Computed properties of RaCrF6 (R-3m)

RaCrF6 was built from RaMoF6 (R-3m; itself a constructed crystal) by replacing Mo by Cr.

The geometry is from r2SCAN (VASP, 520 eV cutoff) under symmetry constraints. Single-point runs followed with all-electron LDA+SOC (Elk). Values from PBEsol (VASP) follow a separate relaxation.

Computing times, on virtual CPUs of a shared Intel Xeon server
Method | k-points | One run
r2SCAN (VASP) | 8×8×8 | not given
PBEsol (VASP) | 8×8×8 | not given
LDA+SOC (Elk) | 8×8×8 | 2 h on 8 CPUs
LAK (VASP) | 8×8×8 | not given
HSE06 (VASP) | 4×4×4 | not given
One run is the wall time to compute the 8-atom cell from scratch, at fixed geometry with those k-points, plus any analysis of its bands, orbitals and charges, which differs between methods.

r2SCAN often misses the gap of magnetic compounds like this one. The density of states is a broadened average over interpolated bands, and can be 20% or more from the value at the Fermi level itself. Bulk RaCrF6 was computed with parallel spins. At its relaxed geometry under PBEsol, one antiparallel start ends about 35 meV per magnetic atom higher, and no other order was tried.

The crystal is trigonal (R-3m). Its primitive cell in fractional coordinates:
a, b, c = 4.949, 4.949, 4.949 Å; α, β, γ = 98.12°, 98.12°, 98.12°
F 0.7639 0.4218 0.7639
F 0.2361 0.5782 0.2361
F 0.7639 0.7639 0.4218
F 0.2361 0.2361 0.5782
F 0.4218 0.7639 0.7639
F 0.5782 0.2361 0.2361
Cr 0.5 0.5 0.5
Ra 0 0 0

Property | r2SCAN | PBEsol | LDA+SOC
Formation energy (eV/atom) | −3.334 | −3.065 | n/a
Spin moment per atom (μB) | 0.25 | 0.25 | 0.25
Volume per atom (Å³) | 14.65 | 14.40 | n/a
Density of states at E_F (states/eV per atom) | 0.66 | 0.93 | 0.93

It has no band gap in r2SCAN, and the states at the Fermi level are mainly Cr d and F p.